Relaxed point defects in Cu2P7 (C2/m)

Each is one defect in a periodic cell, named by the atoms that it adds and removes. Nearby atoms may have rearranged, and its site needn't be the most stable one. Unless it was free, the lattice is the bulk crystal's, which may come from another functional.

Ir in place of one P atom (Cu24IrP83, charge -2), loosely relaxed in r2SCAN:
108
Lattice="-6.3229 10.8644 -0.0012 -6.3229 -10.8644 -0.0012 -4.4103 0 13.9659" pbc="T T T"
P -5.283 1.705 0.241
P -5.264 5.518 0.25
P -5.242 -5.533 0.283
P -11.564 -1.935 0.274
P -5.272 -1.695 0.257
P -5.382 -8.942 0.44
Cu -8.45 -3.622 0.448
Cu -2.155 -0.006 0.417
P -8.517 -7.245 0.493
Cu -8.529 3.616 0.521
P -8.527 0.034 0.638
P -8.485 7.247 0.624
P -5.658 -6.076 2.408
P -11.86 -2.542 2.382
P -5.549 -1.125 2.367
P -5.551 1.15 2.361
P -5.496 6.038 2.373
Ir -6.032 -8.287 2.669
Cu -8.564 -7.25 2.747
P -2.211 0 2.797
P -8.506 -3.615 2.85
Cu -8.878 0.059 2.892
P -8.706 3.537 2.907
Cu -8.754 7.217 2.883
P -9.819 -5.343 3.136
P -9.9 -1.942 3.143
P -3.577 -1.698 3.125
P -3.56 1.715 3.082
P -9.953 5.31 3.134
P -10.215 1.902 3.227
P -7.141 -7.569 4.652
Cu -13.681 -0.072 4.869
Cu -7.462 -3.665 5.01
P -7.516 -0.016 4.951
Cu -7.473 3.591 4.959
P -7.516 7.209 4.953
P -4.117 1.771 5.233
P -10.457 -5.379 5.274
P -10.503 -1.88 5.293
P -4.185 -1.759 5.272
P -10.527 5.381 5.285
P -10.48 1.85 5.391
P -5.249 3.615 5.622
P -5.275 -3.621 5.702
P -8.291 -9.093 5.786
P -11.566 -0.026 5.759
P -8.384 -5.563 5.908
Cu -11.739 -3.642 5.944
P -8.39 -1.794 5.897
Cu -5.381 0.021 5.946
P -8.382 1.743 5.912
P -8.413 5.442 5.881
P -8.389 8.989 5.866
Cu -11.666 3.636 6.094
P -8.588 -8.964 7.977
Cu -5.298 -3.618 8.024
Cu -5.285 3.638 7.953
P -8.615 9.038 8.049
P -8.659 -5.396 8.066
P -8.618 -1.764 8.081
Cu -11.607 0.009 8.065
P -8.597 1.78 8.075
P -8.619 5.479 8.056
P -11.767 -3.609 8.274
P -5.43 0.022 8.271
P -11.775 3.655 8.361
P -6.557 -5.355 8.73
P -6.505 -1.848 8.701
P -12.843 -1.747 8.715
P -12.844 1.776 8.713
P -6.503 1.884 8.685
P -6.511 5.384 8.674
Cu -3.237 0.047 8.936
P -9.506 -7.21 8.958
Cu -9.609 -3.583 9.028
P -9.494 0.013 9.021
Cu -9.566 3.633 8.979
P -9.51 7.259 8.984
P -7.13 -1.911 10.846
P -13.509 -1.69 10.847
P -13.53 1.709 10.839
P -7.129 1.931 10.811
P -7.134 5.321 10.815
P -7.21 -5.313 10.86
Cu -8.399 -7.239 11.132
P -8.527 -3.577 11.136
P -14.885 0.009 11.114
Cu -8.299 0.013 11.097
P -8.499 3.624 11.082
Cu -8.327 7.235 11.091
P -11.479 -6.103 11.578
P -5.176 -2.517 11.625
P -11.548 -1.116 11.629
P -11.562 1.158 11.623
P -5.166 2.49 11.572
P -11.551 6.071 11.635
P -8.642 0.002 13.344
P -8.695 -7.29 13.425
Cu -8.675 3.616 13.448
P -8.62 7.224 13.359
Cu -8.646 -3.61 13.524
Cu -15.027 0.049 13.544
P -11.814 -5.532 13.683
P -5.509 -1.925 13.722
P -11.871 -1.671 13.74
P -11.882 1.724 13.73
P -5.51 1.91 13.655
P -11.868 5.52 13.754

Ir in place of one P atom (Cu24IrP83), loosely relaxed in r2SCAN:
108
Lattice="-6.3229 10.8644 -0.0012 -6.3229 -10.8644 -0.0012 -4.4103 0 13.9659" pbc="T T T"
P -5.251 5.528 0.246
P -5.226 -5.503 0.259
P -11.573 -1.935 0.268
P -5.255 -1.693 0.254
P -5.257 1.705 0.252
Cu -8.447 -3.616 0.446
Cu -2.143 -0.011 0.429
P -5.351 -8.92 0.484
Cu -8.483 3.624 0.502
P -8.455 -7.247 0.566
P -8.488 0.036 0.632
P -8.473 7.247 0.602
P -5.618 -5.952 2.386
P -11.885 -2.534 2.371
P -5.542 -1.134 2.366
P -5.556 1.142 2.362
P -5.529 6.05 2.362
Ir -5.998 -8.178 2.596
Cu -8.587 -7.258 2.817
P -8.522 -3.598 2.837
P -2.217 0.01 2.814
Cu -8.875 0.059 2.873
P -8.676 3.568 2.879
Cu -8.714 7.239 2.868
P -9.845 -5.327 3.102
P -9.924 -1.931 3.128
P -3.568 -1.701 3.126
P -3.578 1.707 3.104
P -9.916 5.348 3.13
P -10.194 1.942 3.159
P -7.446 -7.339 4.911
Cu -13.747 -0.017 4.902
P -7.548 0.002 4.935
Cu -7.431 -3.614 4.96
Cu -7.487 3.605 4.953
P -7.512 7.216 4.958
P -10.47 -5.404 5.238
P -4.197 1.75 5.243
P -10.529 -1.877 5.273
P -4.181 -1.752 5.269
P -10.519 1.842 5.327
P -10.529 5.386 5.266
P -5.274 3.616 5.634
P -5.26 -3.612 5.699
P -11.607 -0.018 5.723
P -8.346 -5.494 5.835
P -8.408 -9.073 5.874
P -8.42 -1.782 5.886
Cu -5.43 -0.004 5.947
P -8.407 1.763 5.897
P -8.42 5.448 5.891
P -8.39 9.002 5.881
Cu -11.724 -3.655 5.955
Cu -11.712 3.615 6.016
P -8.598 -5.485 8.025
Cu -5.293 -3.635 8.018
Cu -11.612 -0.019 8.03
Cu -5.293 3.623 7.956
P -8.622 -9.024 8.058
P -8.622 -1.782 8.065
P -8.61 1.766 8.071
P -8.626 5.458 8.068
P -8.611 9.022 8.066
P -11.753 -3.638 8.284
P -5.444 -0.005 8.272
P -11.765 3.603 8.32
P -6.513 -5.397 8.719
P -6.513 -1.874 8.691
P -12.834 -1.77 8.719
P -12.846 1.735 8.714
P -6.505 1.865 8.682
P -6.514 5.367 8.687
P -9.521 -7.241 8.962
Cu -9.565 -3.639 8.976
P -9.505 -0.005 9.007
Cu -3.268 -0.004 8.989
Cu -9.574 3.61 8.992
P -9.51 7.241 8.99
P -7.139 -1.926 10.828
P -7.118 1.917 10.824
P -7.138 5.312 10.828
P -7.185 -5.335 10.852
P -13.494 -1.698 10.858
P -13.503 1.694 10.851
Cu -8.365 -7.259 11.14
P -8.519 -3.612 11.107
P -14.871 0.006 11.142
Cu -8.299 0.001 11.092
P -8.491 3.609 11.116
Cu -8.325 7.23 11.092
P -11.487 -6.105 11.6
P -5.178 -2.514 11.601
P -11.527 -1.127 11.626
P -11.527 1.15 11.618
P -5.149 2.488 11.591
P -11.525 6.074 11.615
P -8.625 0.004 13.346
P -8.659 -7.278 13.445
P -8.61 7.233 13.356
Cu -8.629 -3.601 13.505
Cu -8.628 3.618 13.504
Cu -15.002 0.042 13.594
P -11.801 -5.52 13.702
P -5.508 -1.924 13.701
P -11.849 -1.677 13.735
P -11.847 1.725 13.721
P -5.501 1.901 13.684
P -11.846 5.524 13.73

Ir in place of one P atom (Cu24IrP83, charge -4), loosely relaxed in r2SCAN:
108
Lattice="-6.3229 10.8644 -0.0012 -6.3229 -10.8644 -0.0012 -4.4103 0 13.9659" pbc="T T T"
P -5.211 -5.493 0.256
P -11.552 -1.919 0.274
P -5.255 -1.7 0.254
P -5.268 1.702 0.255
P -5.257 5.518 0.257
P -5.356 -8.951 0.447
Cu -2.126 -0.008 0.438
P -8.452 -7.243 0.503
Cu -8.443 -3.617 0.453
Cu -8.543 3.628 0.521
P -8.517 0.033 0.648
P -8.47 7.266 0.623
P -5.635 -5.896 2.36
P -11.865 -2.526 2.38
P -5.553 -1.149 2.365
P -5.532 1.129 2.371
P -5.502 6.053 2.377
Ir -5.987 -8.18 2.586
Cu -8.606 -7.245 2.738
P -2.18 -0.031 2.836
P -8.515 -3.607 2.863
Cu -8.91 0.076 2.893
P -8.734 3.548 2.916
Cu -8.731 7.235 2.884
P -9.83 -5.339 3.14
P -3.586 -1.702 3.14
P -3.539 1.692 3.09
P -9.949 5.358 3.109
P -9.911 -1.933 3.156
P -10.275 1.909 3.186
P -7.082 -7.606 4.507
Cu -7.487 3.586 4.946
Cu -7.481 -3.679 5.036
Cu -13.724 -0.086 4.965
P -7.525 -0.021 4.954
P -7.517 7.22 4.976
P -4.106 1.764 5.244
P -10.455 -5.385 5.284
P -10.515 -1.879 5.303
P -4.206 -1.767 5.279
P -10.539 5.383 5.254
P -10.519 1.836 5.362
P -5.257 3.609 5.615
P -5.289 -3.631 5.709
P -8.29 -9.058 5.807
P -11.585 -0.037 5.776
P -8.372 -5.616 5.901
P -8.399 -1.797 5.9
Cu -5.393 0.023 5.948
P -8.415 1.736 5.889
P -8.428 5.439 5.871
P -8.413 8.984 5.89
Cu -11.739 -3.65 5.955
Cu -11.693 3.632 6.05
P -8.619 -9.002 8.002
Cu -5.301 -3.623 8.025
Cu -5.284 3.633 7.952
P -8.633 5.466 8.05
P -8.667 -5.406 8.057
P -8.627 -1.77 8.085
Cu -11.611 -0.009 8.08
P -8.614 1.774 8.061
P -8.634 9.026 8.07
P -11.772 -3.62 8.283
P -5.443 0.019 8.272
P -11.792 3.641 8.323
P -6.562 -5.362 8.718
P -6.51 -1.85 8.697
P -12.853 -1.761 8.724
P -12.861 1.759 8.71
P -6.519 1.884 8.678
P -6.523 5.375 8.674
P -9.499 -7.224 8.973
Cu -9.608 -3.594 9.03
P -9.496 0.008 9.028
Cu -3.265 0.023 8.979
Cu -9.585 3.619 8.981
P -9.516 7.242 8.997
P -7.197 -5.311 10.85
P -7.122 -1.91 10.842
P -13.523 1.705 10.838
P -7.127 1.935 10.81
P -7.134 5.315 10.818
P -13.508 -1.693 10.858
Cu -8.38 -7.236 11.114
P -8.51 -3.573 11.13
P -14.874 0 11.131
Cu -8.292 0.014 11.107
P -8.504 3.621 11.091
Cu -8.326 7.227 11.105
P -11.473 -6.126 11.559
P -5.164 -2.511 11.618
P -11.545 -1.117 11.635
P -11.56 1.156 11.632
P -5.164 2.501 11.564
P -11.546 6.076 11.633
P -8.704 -7.287 13.382
P -8.621 0.002 13.358
P -8.615 7.228 13.369
Cu -8.62 -3.591 13.505
Cu -15.008 0.052 13.544
Cu -8.634 3.614 13.476
P -11.781 -5.514 13.675
P -5.49 -1.914 13.713
P -11.857 -1.669 13.749
P -11.875 1.729 13.744
P -5.471 1.892 13.673
P -11.864 5.528 13.754

Ir in place of one P atom (Cu24IrP83, charge -3, atomic moments summing to 0.6 μB), loosely relaxed in r2SCAN:
108
Lattice="-6.3229 10.8644 -0.0012 -6.3229 -10.8644 -0.0012 -4.4103 0 13.9659" pbc="T T T"
P -5.231 -5.513 0.282
P -11.559 -1.927 0.276
P -5.266 -1.701 0.259
P -5.28 1.702 0.252
P -5.263 5.518 0.257
P -5.367 -8.947 0.442
Cu -2.146 -0.007 0.427
P -8.486 -7.247 0.501
Cu -8.448 -3.62 0.453
Cu -8.54 3.624 0.524
P -8.523 0.033 0.643
P -8.48 7.258 0.629
P -5.652 -5.986 2.392
P -11.864 -2.534 2.382
P -5.559 -1.139 2.369
P -5.548 1.138 2.368
P -5.503 6.047 2.379
Ir -6.016 -8.264 2.631
Cu -8.591 -7.244 2.745
P -2.204 -0.023 2.812
P -8.511 -3.61 2.862
Cu -8.9 0.067 2.892
P -8.724 3.545 2.915
Cu -8.748 7.223 2.889
P -9.828 -5.337 3.144
P -3.59 -1.705 3.133
P -3.555 1.701 3.083
P -9.959 5.335 3.124
P -9.908 -1.937 3.151
P -10.245 1.906 3.204
P -7.119 -7.593 4.578
Cu -13.698 -0.089 4.895
Cu -7.476 -3.672 5.031
P -7.523 -0.017 4.954
Cu -7.482 3.59 4.955
P -7.521 7.216 4.969
P -4.114 1.765 5.235
P -10.462 -5.377 5.285
P -10.509 -1.879 5.3
P -4.199 -1.764 5.277
P -10.536 5.381 5.272
P -10.503 1.842 5.375
P -5.253 3.611 5.617
P -5.285 -3.626 5.707
P -8.288 -9.089 5.781
P -11.578 -0.034 5.766
P -8.389 -5.584 5.92
P -8.396 -1.795 5.902
Cu -5.389 0.022 5.948
P -8.402 1.741 5.901
P -8.423 5.441 5.878
P -8.403 8.99 5.877
Cu -11.745 -3.642 5.953
Cu -11.685 3.633 6.073
P -8.597 -8.974 7.973
Cu -5.303 -3.619 8.026
Cu -5.286 3.638 7.952
P -8.672 -5.388 8.073
P -8.623 -1.766 8.085
Cu -11.612 0.001 8.072
P -8.608 1.776 8.067
P -8.628 5.475 8.054
P -8.63 9.035 8.058
P -11.773 -3.61 8.281
P -5.438 0.023 8.274
P -11.785 3.654 8.345
P -6.565 -5.355 8.728
P -12.854 -1.752 8.719
P -6.509 -1.847 8.701
P -12.851 1.772 8.71
P -6.514 1.886 8.682
P -6.519 5.382 8.677
P -9.503 -7.214 8.963
Cu -9.618 -3.579 9.041
P -9.497 0.012 9.027
Cu -3.248 0.046 8.954
Cu -9.575 3.626 8.98
P -9.515 7.253 8.992
P -7.127 -1.91 10.847
P -13.527 1.711 10.838
P -7.131 1.934 10.811
P -7.136 5.318 10.819
P -7.207 -5.311 10.859
P -13.511 -1.689 10.852
Cu -8.394 -7.237 11.126
P -8.52 -3.572 11.141
P -14.88 0.009 11.12
Cu -8.297 0.015 11.105
P -8.505 3.623 11.089
Cu -8.329 7.232 11.1
P -11.479 -6.115 11.573
P -5.171 -2.513 11.622
P -11.548 -1.116 11.631
P -11.563 1.158 11.629
P -5.167 2.493 11.567
P -11.552 6.075 11.638
P -8.704 -7.286 13.407
P -8.637 0.001 13.354
P -8.619 7.225 13.367
Cu -8.635 -3.605 13.521
Cu -15.018 0.05 13.544
Cu -8.658 3.614 13.465
P -11.798 -5.525 13.684
P -5.501 -1.921 13.719
P -11.865 -1.669 13.743
P -11.881 1.728 13.738
P -5.489 1.903 13.663
P -11.869 5.526 13.758

Ir in place of one P atom (Cu24IrP83, charge -1, atomic moments summing to 0.6 μB), loosely relaxed in r2SCAN:
108
Lattice="-6.3229 10.8644 -0.0012 -6.3229 -10.8644 -0.0012 -4.4103 0 13.9659" pbc="T T T"
P -5.228 -1.708 0.248
P -5.227 5.511 0.245
P -5.195 -5.498 0.27
P -11.543 -1.94 0.254
P -5.233 1.694 0.25
Cu -8.427 -3.629 0.439
Cu -2.108 -0.031 0.434
P -11.643 1.89 0.426
Cu -8.484 3.616 0.498
P -8.36 -7.285 0.586
P -8.475 0.027 0.622
P -8.444 7.242 0.608
P -5.624 -5.858 2.391
P -11.877 -2.531 2.358
P -5.53 -1.146 2.358
P -5.54 1.129 2.357
P -5.513 6.054 2.356
Ir -6.031 -8.137 2.462
Cu -8.597 -7.255 2.837
P -8.518 -3.584 2.835
P -2.19 0.004 2.833
Cu -8.934 0.092 2.848
P -8.721 3.58 2.876
Cu -8.705 7.25 2.872
P -9.832 -5.32 3.101
P -9.927 -1.917 3.123
P -3.561 -1.698 3.132
P -3.563 1.698 3.106
P -10.274 1.972 3.121
P -9.924 5.382 3.128
P -7.435 -7.324 4.935
P -7.565 0.015 4.919
Cu -7.499 3.601 4.922
Cu -7.437 -3.609 4.963
Cu -13.757 -0.019 4.955
P -7.51 7.229 4.968
P -10.474 -5.401 5.235
P -4.198 1.755 5.243
P -10.53 -1.87 5.269
P -4.19 -1.746 5.27
P -10.563 1.863 5.303
P -10.525 5.4 5.264
P -5.284 3.619 5.624
P -5.267 -3.606 5.703
P -11.606 -0.014 5.727
P -8.355 -5.492 5.841
P -8.41 -9.058 5.883
Cu -11.723 -3.65 5.947
P -8.42 -1.772 5.877
Cu -5.447 0.005 5.939
P -8.443 1.771 5.867
P -8.412 5.451 5.882
P -8.4 9.005 5.892
Cu -11.711 3.644 6.037
Cu -5.288 3.626 7.949
P -8.595 -5.48 8.028
Cu -5.287 -3.627 8.019
Cu -11.606 -0.015 8.03
P -8.622 1.768 8.048
P -8.618 -9.026 8.063
P -8.619 -1.779 8.058
P -8.616 5.463 8.061
P -8.612 9.022 8.073
P -11.748 -3.634 8.275
P -5.445 0.002 8.264
P -11.757 3.612 8.328
P -6.508 -5.39 8.719
P -6.51 -1.866 8.684
P -12.828 -1.769 8.713
P -12.838 1.741 8.713
P -6.516 1.869 8.657
P -6.506 5.372 8.682
P -9.512 -7.24 8.965
Cu -9.562 -3.636 8.974
P -9.499 -0.003 9.003
Cu -3.27 -0.004 8.99
Cu -9.563 3.616 8.987
P -9.503 7.239 8.996
P -7.179 -5.33 10.85
P -7.128 -1.924 10.824
P -13.492 1.693 10.847
P -7.112 1.923 10.804
P -7.115 5.312 10.826
P -13.477 -1.7 10.851
Cu -8.356 -7.255 11.135
P -8.508 -3.605 11.105
P -14.85 -0.005 11.131
Cu -8.287 0.005 11.088
P -8.474 3.615 11.112
Cu -8.304 7.227 11.091
P -11.464 -6.12 11.589
P -5.165 -2.517 11.593
P -11.511 -1.127 11.623
P -11.517 1.147 11.615
P -5.14 2.488 11.551
P -11.518 6.071 11.615
P -8.596 -0.006 13.348
P -8.656 -7.294 13.425
P -8.592 7.218 13.353
Cu -8.596 -3.612 13.497
Cu -14.972 0.02 13.545
Cu -8.578 3.602 13.516
P -11.758 -5.53 13.702
P -5.479 -1.938 13.696
P -11.825 -1.684 13.733
P -11.829 1.719 13.723
P -5.449 1.859 13.65
P -11.828 5.512 13.73

Ir in place of one P atom (Cu24IrP83, charge +2), loosely relaxed in r2SCAN:
108
Lattice="-6.3229 10.8644 -0.0012 -6.3229 -10.8644 -0.0012 -4.4103 0 13.9659" pbc="T T T"
P -5.219 1.697 0.247
Ir -11.562 1.786 0.226
P -5.204 -5.53 0.259
P -11.57 -1.958 0.256
P -5.214 -1.716 0.251
P -5.243 5.512 0.269
Cu -8.441 -3.64 0.49
Cu -2.105 -0.003 0.462
Cu -8.426 3.608 0.508
P -8.467 -7.234 0.621
P -8.426 -0.013 0.634
P -8.46 7.234 0.609
P -11.886 2.505 2.307
P -5.541 -6.028 2.362
P -11.885 -2.488 2.362
P -5.542 -1.148 2.355
P -5.538 1.142 2.355
P -5.558 6.088 2.371
Cu -8.664 -7.237 2.892
P -8.548 -3.614 2.86
Cu -8.745 0.014 2.884
P -2.209 0.006 2.869
P -8.545 3.618 2.875
Cu -8.691 7.249 2.875
P -9.908 -5.325 3.144
P -9.916 -1.919 3.133
P -3.572 -1.7 3.125
P -3.57 1.705 3.13
P -9.942 1.944 3.147
P -9.889 5.335 3.138
P -7.513 -7.227 4.972
Cu -7.465 -3.612 4.971
Cu -13.788 0.006 4.98
P -7.53 0.011 4.962
Cu -7.469 3.633 4.977
P -7.517 7.261 4.985
P -10.532 -5.36 5.282
P -10.531 -1.846 5.275
P -4.211 -1.761 5.27
P -4.207 1.779 5.273
P -10.545 1.872 5.286
P -10.526 5.4 5.277
P -5.295 -3.615 5.682
P -11.619 0.005 5.69
P -5.29 3.637 5.67
P -8.416 -9.008 5.894
P -8.42 -5.454 5.897
P -8.416 -1.769 5.887
P -8.43 1.784 5.887
P -8.414 5.482 5.9
P -8.427 9.033 5.904
Cu -11.74 -3.601 5.996
Cu -5.418 0.004 5.954
Cu -11.747 3.641 5.986
Cu -5.304 -3.618 8.002
Cu -11.634 0.007 8.007
Cu -5.297 3.634 7.986
P -8.625 -9.003 8.069
P -8.626 -5.457 8.072
P -8.623 -1.771 8.063
P -8.631 1.785 8.061
P -8.619 5.464 8.073
P -8.629 9.02 8.078
P -11.752 -3.611 8.305
P -5.437 0.011 8.272
P -11.754 3.636 8.298
P -6.52 -5.382 8.71
P -12.842 -1.757 8.706
P -6.512 -1.847 8.682
P -12.836 1.778 8.691
P -6.521 1.869 8.671
P -6.508 5.393 8.697
P -9.528 -7.232 8.99
Cu -9.573 -3.615 8.991
P -9.522 0.004 8.982
Cu -3.27 0.008 8.971
Cu -9.577 3.627 8.992
P -9.523 7.237 8.995
P -7.138 -1.919 10.831
P -13.482 -1.696 10.847
P -13.454 1.724 10.829
P -7.162 1.932 10.81
P -7.13 5.319 10.837
P -7.171 -5.312 10.855
Cu -8.344 -7.221 11.127
P -8.516 -3.602 11.112
P -14.837 0.033 11.069
Cu -8.325 0.006 11.096
P -8.51 3.638 11.102
Cu -8.34 7.233 11.105
P -11.483 -6.107 11.624
P -5.173 -2.502 11.615
P -11.501 -1.155 11.61
P -11.49 1.138 11.603
P -5.205 2.467 11.609
P -11.509 6.073 11.619
P -8.587 -7.297 13.409
Cu -14.721 -0.292 13.35
P -8.57 -0.012 13.358
P -8.585 7.2 13.372
Cu -8.599 -3.631 13.496
Cu -8.605 3.619 13.49
P -11.801 -5.553 13.727
P -5.502 -1.923 13.715
P -11.803 -1.722 13.716
P -11.797 1.699 13.71
P -5.499 1.932 13.718
P -11.818 5.525 13.728
